Relaxed structures: amorphous Si16Sn8Se55S21

A learned potential made each cell by melting and quenching, and DFT then relaxed it at 0 K.

A cell of the glass, with its volume free (21 S, 55 Se, 16 Si and 8 Sn atoms), relaxed in r2SCAN+rVV10:
100
Lattice="14.3661 0 0 0 14.3661 0 0 0 14.3661" pbc="T T T"
Si 5.329 7.376 0.316
S 2.632 10.871 0.365
Se 13.811 9.085 0.455
S 7.355 7.36 0.801
Se 8.812 13.435 0.75
Se 10.156 9.819 0.939
Sn 1.413 2.716 1.144
Se 1.103 5.266 1.251
Se 6.676 14.298 1.433
Si 12.13 9.369 1.983
Se 0.276 12.694 1.971
Se 3.621 1.943 2.124
S 4.266 7.937 2.076
Se 12.545 3.097 2.304
Si 2.043 11.225 2.38
Se 6.974 10.814 2.533
Se 9.985 12.974 2.715
Si 9.202 10.763 2.797
Sn 6.498 8.267 3.033
Se 8.819 5.06 3.135
Se 14.289 1.628 3.162
Se 11.871 7.454 3.188
Se 10.645 2.231 3.315
S 1.385 9.496 3.424
Se 1.258 5.541 3.578
S 12.513 10.744 3.614
Se 3.703 12.097 3.701
Si 3.259 2.807 4.192
Se 3.473 5.097 4.195
Si 10.229 4.116 4.625
Se 7.496 6.462 4.567
Si 11.498 9.158 4.642
S 9.468 9.846 4.74
Se 7.601 13.382 4.97
Se 1.211 2.204 5.104
Se 12.381 4.81 5.136
Se 5.067 2.049 5.336
Sn 2.116 10.845 5.312
S 5.972 8.772 5.602
Se 0.564 12.862 5.716
Se 4.067 7.863 6.121
S 8.474 0.649 6.197
Se 6.031 12.403 6.395
Se 12.133 0.581 6.569
Se 9.26 3.619 6.648
Sn 4.285 14.292 6.592
Se 12.348 8.783 6.719
Sn 11.798 6.292 7.11
S 1.972 13.598 7.235
Se 2.9 9.531 7.329
Se 10.112 14.165 7.45
Se 9.336 5.805 7.584
Se 12.711 2.46 7.874
Se 6.191 3.95 8.203
Se 0.656 6.94 8.311
Se 2.5 3.156 8.381
S 4.901 0.559 8.903
S 13.21 5.795 9.027
Se 10.182 10.497 8.965
Si 4.596 2.634 9.166
Se 13.58 11.877 9.367
S 13.933 1.556 9.492
S 5.105 11.283 9.505
Sn 2.24 5.379 9.608
Se 4.331 6.733 10.155
Si 11.923 10.722 10.41
Se 8.04 13.365 10.37
Se 2.202 13.626 10.432
Sn 6.88 4.304 10.646
Si 9.243 11.484 10.797
S 12.836 8.864 10.928
Si 3.649 11.92 10.921
Se 12.622 0.623 10.952
Se 8.945 2.716 10.991
Si 6.495 11.828 11.039
Si 0.742 12.004 11.069
Sn 10.336 5.343 11.168
Se 2.15 10.221 11.191
Se 7.843 6.496 11.291
Se 4.795 3.002 11.424
S 7.762 10.244 11.691
Se 1.183 5.015 11.943
S 10.971 11.748 12.02
Se 11.289 8.087 12.347
Si 3.796 6.955 12.378
Se 12.303 2.449 12.493
S 1.65 7.107 12.528
Se 5.049 12.475 12.654
S 14.103 12.275 12.938
S 4.773 8.698 13.046
Si 9.265 2.938 13.286
Se 0.747 1.365 13.47
Se 10.705 1.194 13.794
S 4.584 5.552 13.77
Se 6.374 1.162 13.862
Se 10.28 4.857 13.868
Se 2.648 14.303 13.851
Se 12.729 7.182 13.977
S 7.426 3.08 14.345
Si 1.327 12.521 14.344

A cell of the glass, with its volume free (21 S, 55 Se, 16 Si and 8 Sn atoms), relaxed in r2SCAN+rVV10:
100
Lattice="14.5439 0 0 0 14.5439 0 0 0 14.5439" pbc="T T T"
Se 6.455 12.735 0.244
Se 4.243 1.626 0.314
Se 11.084 5.187 0.266
Se 0.202 1.243 0.404
Se 9.047 8.34 0.422
S 13.154 12.445 0.626
Se 10.58 10.184 0.667
Se 7.064 4.159 0.766
Si 4.806 3.726 1.055
Se 5.939 10.538 1.094
S 1.729 10.884 1.083
Se 12.691 6.188 1.723
Si 13.545 14.302 1.66
Sn 5.475 14.501 1.839
Se 1.756 7.273 1.892
Se 9.5 11.618 2.148
Si 0.007 11.712 2.059
Se 11.49 0.427 2.402
Se 5.912 7.572 2.379
Si 1.58 9.424 2.636
Se 3.884 4.006 3.084
S 0.307 13.535 3.162
Sn 3.737 6.576 3.348
Se 3.791 13.284 3.286
Se 14.007 9.931 3.375
Sn 4.894 11.008 3.356
Se 6.801 1.402 3.521
S 10.516 3.924 3.466
Si 12.421 4.903 3.567
Si 11.654 2.164 3.88
S 9.673 8.326 3.978
Se 10.871 11.701 4.018
Se 13.735 3.097 4.074
S 3.021 9.683 4.185
Sn 7.273 8.219 4.456
Se 12.723 6.671 4.999
Se 7.469 14.436 5.207
Se 6.478 10.464 5.336
Se 10.208 9.868 5.445
Se 10.671 0.964 5.558
Se 3.372 6.57 5.916
S 6.952 6.289 5.974
S 1.405 7.519 6.149
Se 5.717 13.374 6.343
Se 4.299 2.931 6.449
Se 14.395 5.955 6.514
S 1.091 11.729 6.575
Se 9.328 2.553 6.698
Se 10.923 4.207 7.083
Se 12.505 13.168 7.498
Sn 4.513 0.675 7.647
Se 10.005 7.576 7.715
Se 2.471 3.625 7.777
Si 7.856 6.791 7.825
S 2.12 0.289 8.042
Si 14.054 11.57 8.014
Se 13.142 9.48 8.067
Si 1.992 12.735 8.228
S 3.935 11.985 8.616
Se 9.279 11.284 8.742
S 12.127 3.464 8.775
S 6.954 8.424 8.884
Se 2.599 8.967 8.982
Se 7.926 4.878 9.09
Si 9 9.067 9.112
Se 6.322 1.252 9.385
Se 0.009 5.833 9.593
Sn 0.236 8.395 9.745
Se 4.342 6.029 9.763
S 0.586 12.197 9.764
Se 3.315 3.89 9.899
Se 9.631 0.061 9.954
Sn 12.058 13.769 9.954
Se 11.746 4.708 10.557
Si 6.343 5.365 10.658
Si 4.157 12.311 10.737
S 6.262 12.261 10.757
Si 10.064 11.034 10.894
Se 13.554 1.019 10.955
Se 3.684 9.016 11.05
S 9.808 8.924 11.085
Si 5.973 14.351 11.096
Se 12.224 11.602 11.286
Se 3.743 14.373 11.628
Se 10.051 3.507 11.718
S 6.165 3.591 11.816
Se 0.945 5.502 11.774
S 3.108 10.964 11.972
Si 9.143 13.987 12.093
Se 14.501 8.952 12.248
Se 6.826 6.845 12.368
S 8.86 11.891 12.418
S 7.331 0.48 12.624
Sn 11.832 1.932 12.634
Se 13.917 6.751 12.925
Si 6.063 4.982 13.434
Se 10.465 7.084 13.605
Se 10.578 0.002 13.741
S 4.041 5.111 14.152
Se 13.243 3.017 14.492

A cell of the glass, with its volume free (21 S, 55 Se, 16 Si and 8 Sn atoms), relaxed in r2SCAN+rVV10:
100
Lattice="14.5326 0 0 0 14.5326 0 0 0 14.5326" pbc="T T T"
Si 10.22 4.529 0.221
Si 6.5 14.488 0.194
Se 9.55 8.022 0.535
Se 11.227 6.439 1.076
Se 0.974 7.56 1.409
S 5.675 1.433 1.498
Se 12.953 3.89 1.517
S 6.676 12.875 1.58
Sn 0.363 10.059 1.752
Se 12.326 10.166 1.761
Se 9.206 3.308 1.874
Se 2.249 4.077 1.947
Se 4.034 8.596 1.936
Se 4.49 4.964 2.244
Se 6.311 9.198 2.262
Si 11.234 3.092 2.892
Si 6.173 14.45 2.93
Se 11.676 0.868 3.141
Se 2.036 11.237 3.345
Se 5.639 3.653 3.74
Se 3.204 7.716 3.919
Se 6.034 10.551 4.173
Se 7.862 0.611 4.273
Se 4.579 13.892 4.485
S 14.238 3.142 4.555
S 9.738 11.356 4.631
Se 10.982 4.521 4.672
Si 13.216 1.231 4.796
Se 8.541 7.285 4.852
Se 0.104 14.066 4.945
Se 6.131 7.046 5.015
Se 2.316 9.723 5.038
Sn 8.123 9.722 5.463
S 13.175 10.86 5.554
S 13.685 7.438 5.703
Si 6.221 0.199 5.81
Se 5.708 4.94 5.81
Si 12.652 3.611 5.915
Si 11.152 11.304 6.206
S 12.155 1.664 6.579
S 5.454 1.843 6.935
Se 1.907 5.685 6.896
S 11.351 13.172 7.141
Sn 13.872 13.002 7.226
Se 8.96 2.521 7.347
Si 14.264 6.226 7.319
S 1.785 12.263 7.278
Se 1.801 2.076 7.35
Sn 13.1 9.135 7.404
S 7.213 13.747 7.447
S 5.35 10.881 7.579
S 12.942 4.624 7.748
Se 10.596 9.595 7.673
Se 7.423 10.218 7.918
Si 7.191 1.269 8.048
Se 4.424 8.928 8.17
Si 2.166 4.004 8.439
Se 1.981 8.765 8.561
Si 1.399 10.988 8.9
S 13.781 10.983 9.062
Se 4.338 4.36 9.218
Se 14.014 7.498 9.226
Se 13.61 14.525 9.41
Si 8.78 3.061 9.53
Sn 1.05 1.49 9.824
Se 8.198 5.252 9.797
S 7.301 1.592 10.133
Se 3.586 0.77 10.21
S 0.937 3.955 10.17
Se 2.292 11.961 10.734
Se 10.66 2.953 10.811
Se 5.133 8.68 10.797
Se 10.628 13.055 10.795
Se 4.126 2.845 11.044
S 8.695 8.885 11.04
Se 6.714 11.826 11.065
Si 9.77 4.984 11.438
Se 11.52 6.388 11.594
Sn 3.201 9.932 12.023
Si 7.463 10.046 12.342
Se 12.367 9.987 12.314
Sn 8.634 12.95 12.347
Se 2.1 7.595 12.412
Se 12.278 13.786 12.369
S 0.564 1.216 12.454
Sn 10.395 8.425 12.705
Se 5.027 14.323 12.988
Se 8.491 4.877 13.319
Se 5.967 8.6 13.267
Se 2.258 1.878 13.543
Se 8.427 0.593 13.7
Se 0.176 7.514 13.725
S 8.647 11.012 13.858
S 3.39 13.184 13.944
Se 11.946 3.214 14.003
Se 4.269 11.121 14.06
Se 1.915 4.195 14.203
Se 0.482 11.463 14.152
Si 12.736 11.12 14.255
S 11.668 12.983 14.332

A cell of the glass, with its volume free (21 S, 55 Se, 16 Si and 8 Sn atoms), relaxed in r2SCAN+rVV10:
100
Lattice="14.4184 0 0 0 14.4184 0 0 0 14.4184" pbc="T T T"
Se 1.188 11.263 0.223
Se 8.732 14.079 0.153
S 13 7.789 0.315
S 11.796 1.165 0.506
Se 2.93 3.28 0.454
Se 6.194 11.475 0.511
S 10.098 10.666 0.551
S 6.154 1.862 0.744
Si 10.609 2.874 0.914
Sn 4.122 5.458 1.059
Se 0.828 4.117 1.234
Se 12.151 11.087 1.152
Se 11.971 4.598 1.273
Se 6.638 5.008 1.284
Se 3.477 13.84 1.337
Si 7.914 1.158 1.717
Se 2.203 10.114 1.974
Se 12.802 9.027 2.127
Sn 8.673 12.025 2.081
Sn 4.292 11.572 2.272
Se 0.167 0.311 2.592
S 9.262 2.527 2.572
S 8.753 7.396 2.863
Si 6.848 6.456 3.005
Se 5.199 8.063 3.029
Se 3.413 6.499 3.281
Se 7.062 14.27 3.426
Sn 2.539 0.485 3.533
Se 10.575 13.026 3.649
Se 7.332 10.332 3.721
Se 3.198 2.902 3.999
Se 14.341 5.851 4.229
Se 13.302 1.346 4.271
S 5.606 11.505 4.35
Si 8.923 13.941 4.829
Si 8.925 6.669 4.882
Se 7.012 5.452 5.052
Se 10.91 5.608 5.094
Sn 14.381 3.466 5.24
S 12.629 8.962 5.53
Se 1.638 11.703 5.496
Se 3.278 13.454 5.538
S 9.292 1.334 5.875
Se 1.208 6.893 5.91
Se 2.271 2.973 6.23
Se 5.765 1.426 6.348
Si 11.302 7.483 6.351
S 8.015 12.833 6.439
Se 9.183 8.314 6.457
Se 4.069 9.169 6.697
S 12.67 3.157 6.993
Si 14.003 8.155 6.951
Si 7.739 0.446 7.064
Si 2.441 10.608 7.356
S 11.695 12.297 7.386
S 14.335 14.249 7.767
Se 12.504 6.978 8.232
Si 13.553 1.747 8.314
Se 4.499 1.365 8.385
Se 0.591 9.677 8.358
Se 6.764 4.327 8.519
S 2.828 6.424 8.669
Se 4.41 7.916 8.702
Se 10.291 11.133 8.662
Se 5.22 12.193 8.728
S 2.99 12.043 8.877
Si 12.632 13.511 8.869
S 7.937 0.738 9.128
Se 0.784 3.098 9.162
Si 6.377 2.226 9.348
Se 11.795 1.077 9.606
Se 7.967 8.605 10.012
S 9.756 4.071 10.101
Se 11.891 10.251 10.115
Se 1.328 6.916 10.23
Se 2.195 1.631 10.404
Si 7.724 4.289 10.588
Se 12.718 12.343 10.863
Si 5.555 12.142 10.998
S 6.591 2.641 11.424
S 7.641 11.909 11.374
Se 0.792 0.158 11.539
Se 1.956 5.15 11.689
Si 7.015 9.867 11.669
Se 4.744 10.156 11.746
Se 13.145 3.738 11.9
Si 8.581 7.419 11.88
Se 4.163 5.752 11.998
Se 4.769 14.062 11.964
S 7.325 5.72 12.111
Se 10.781 7.087 12.236
Sn 10.786 4.52 12.274
Se 1.125 9.635 12.888
Se 7.767 8.799 13.513
S 9.272 3.338 13.731
Se 4.03 7.333 13.745
Se 0.829 0.75 13.79
Se 0.69 7.698 14.132
Sn 13.56 2.762 14.249
Sn 5.979 13.99 14.237

A cell of the glass, with its volume free (21 S, 55 Se, 16 Si and 8 Sn atoms), relaxed in r2SCAN+rVV10:
100
Lattice="14.1867 0 0 0 14.1867 0 0 0 14.1867" pbc="T T T"
Sn 6.497 1.415 0.139
S 12.284 0.03 0.222
Se 1.333 8.421 0.232
Se 13.29 7.46 0.336
Se 9.247 7.799 0.258
Se 3.927 10.061 0.339
Si 6.983 8.06 0.703
Se 4.631 13.883 1.086
Si 3.257 3.33 1.215
S 5.365 3.409 1.221
S 2.455 5.326 1.241
Se 6.261 10.198 1.308
S 8.465 0.276 1.406
Se 13.138 3.763 1.73
S 12.155 11.389 1.756
Se 8.786 10.765 1.936
Se 1.198 13.125 1.933
Si 13.118 13.32 1.981
Sn 9.217 6.179 2.263
Se 9.672 3.618 2.365
Si 1.055 4.34 2.518
Se 6.704 6.669 2.541
Se 8.029 12.917 2.883
S 2.235 2.606 2.962
Se 5.131 0.776 3.16
Se 0.412 9.454 3.183
S 3.896 8.293 3.444
S 12.304 0.231 3.597
Se 2.636 10.062 3.607
Si 12.472 4.816 3.654
Se 11.275 6.792 3.657
Se 9.208 9.541 3.934
Se 8.291 3.493 4.291
Se 0.366 5.631 4.261
Se 4.92 13.174 4.647
Se 8.594 1.153 4.765
Se 5.385 4.213 4.772
S 3.418 5.215 4.982
S 11.681 3.413 5.099
Se 7.2 9.541 5.061
Se 13.903 8.855 5.355
Se 3.831 7.302 5.485
Sn 13.687 0.268 5.623
S 0.667 12.256 5.633
Se 11.301 11.712 5.743
S 3.329 0.07 5.821
Se 0.84 2.437 6.024
Si 13.362 10.862 6.249
Se 7.783 11.31 6.624
Si 13.092 3.565 6.69
Se 4.088 10.344 6.762
Se 6.081 4.005 7.038
Se 8.461 1.234 7.084
Se 11.872 0.343 7.44
Se 6.157 1.726 7.502
S 9.566 4.515 7.549
Se 13.17 5.757 7.476
Se 9.73 7.748 7.465
Sn 3.176 12.63 7.609
Sn 10.679 10.125 7.7
Se 2.268 4.308 8.029
Si 5.911 10.92 7.98
Si 10.991 5.945 8.226
Se 13.188 10.032 8.393
Se 12.506 2.361 8.545
Se 2.977 6.47 8.595
Se 5.345 12.85 9.032
S 6.526 9.224 9.162
Se 1.208 12.574 9.161
Se 10.527 12.091 9.631
Si 9.394 4.128 9.655
S 2.867 1.519 9.754
Se 8.206 12.506 9.826
Se 9.659 1.96 10.317
S 10.86 5.559 10.326
Se 4.5 5.846 10.255
Sn 1.235 3.421 10.351
S 7.473 4.459 10.485
Si 7.55 10.379 10.62
Si 2.011 14.053 10.723
Se 3.445 9.258 10.926
Se 13.856 6.972 10.969
S 9.29 9.243 11.2
Si 7.843 2.624 11.59
Si 10.464 10.954 11.705
Se 6.083 1.195 11.771
Se 0.117 0.203 11.923
S 3.089 5.34 11.867
Sn 1.903 7.564 12.067
S 6.296 11.018 12.173
Se 3.399 12.954 12.208
Se 12.556 10.739 12.483
Si 4.934 9.389 12.646
Se 13.486 5.747 12.986
S 5.968 7.533 13.051
Se 9.524 12.372 13.203
Se 2.179 2.511 13.581
Se 8.529 3.046 13.684
Sn 1.919 0.01 13.88
Si 11.661 12.212 14.051

A cell of the glass, with its volume free (21 S, 55 Se, 16 Si and 8 Sn atoms), relaxed in r2SCAN+rVV10:
100
Lattice="14.5891 0 0 0 14.5891 0 0 0 14.5891" pbc="T T T"
Se 11.287 2.82 0.029
Se 10.814 8.532 0.169
Si 13.003 1.358 0.304
S 7.276 9.69 0.253
Se 6.042 12.69 0.291
Se 12.652 13.685 0.305
Se 14.036 10.121 0.482
Se 3.885 8.735 0.836
Se 2.39 2.243 0.898
S 6.573 6.344 1.025
Se 10.088 6.452 1.025
S 13.66 6.466 1.063
Se 4.38 2.387 2.083
Se 3.262 6.844 2.135
Si 10.717 2.971 2.244
S 13.854 1.573 2.255
S 8.675 3.575 2.32
Si 11.94 6.316 2.348
Se 4.721 11.977 2.252
Si 13.78 14.024 2.259
S 7.247 0.369 2.608
Sn 6.724 10.278 2.562
S 1.197 13.363 2.568
Si 5.434 6.712 2.795
S 8.683 11.593 3.035
S 10.617 1.175 3.353
Si 8.54 1.767 3.49
Se 12.109 4.347 3.453
S 3.781 3.944 3.633
Se 12.086 7.979 3.894
S 12.848 12.967 3.867
Se 0.824 10.1 4.002
Se 5.695 4.895 4.179
Se 6.179 8.382 4.168
Si 0.27 12.301 4.166
Se 4.345 13.215 4.471
Sn 6.806 14.206 4.963
Se 9.338 5.467 5.202
Se 8.336 12.112 5.17
Se 7.856 1.93 5.635
Si 10.686 7.298 5.595
Se 3.636 1.514 5.81
S 13.825 2.152 5.859
Se 9.276 9.039 5.94
Se 0.434 3.989 6.016
Si 1.554 10.538 6.113
Se 0.899 12.717 6.33
S 3.651 10.218 6.438
Se 11.882 2.569 6.816
Se 3.454 6.556 6.848
S 4.011 14.074 6.803
Se 8.04 5.784 7.157
Se 12.203 6.997 7.276
S 5.922 14.081 7.408
S 0.791 9.142 7.534
Si 2.87 8.634 7.634
Se 4.058 2.884 7.652
Se 11.364 13.25 7.651
Se 12.383 11.16 7.855
Sn 1.592 3.395 8.242
Sn 10.131 9.934 8.156
Se 8.485 11.884 8.474
S 9.119 4.554 8.654
Se 6.699 10.307 8.95
Si 3.539 6.281 9.124
Sn 12.564 1.794 9.166
Sn 10.708 6.299 9.241
Se 0.485 1.377 9.334
Se 4.964 11.667 9.593
Se 5.482 5.204 9.724
Se 3.591 8.462 9.783
Se 11.434 14.173 9.831
Se 1.64 5.33 9.931
Se 9.621 8.411 10.15
S 2.45 13.15 10.467
Se 7.438 0.003 10.885
Se 11.29 3.161 10.944
Se 12.341 5.257 10.919
Se 3.748 2.022 11.33
S 14.033 11.695 11.771
Si 5.622 5.74 11.943
Se 5.312 11.795 12.024
Se 7.535 12.53 12.018
Si 1.502 12.178 12.081
Se 13.874 7.94 12.346
Se 6.153 7.96 12.254
Sn 3.708 14.259 12.391
Se 8.562 1.325 12.458
Se 7.62 4.888 12.648
S 2.198 10.191 12.552
Se 0.136 3.782 12.767
Si 0.111 9.99 12.882
Se 14.313 1.473 13.038
Sn 2.645 3.379 13.173
Se 3.749 5.682 13.218
Se 7.098 2.762 13.566
S 1.914 13.393 13.779
Se 5.411 0.234 14.343
Si 5.931 8.065 14.544
Si 13.055 8.142 14.496
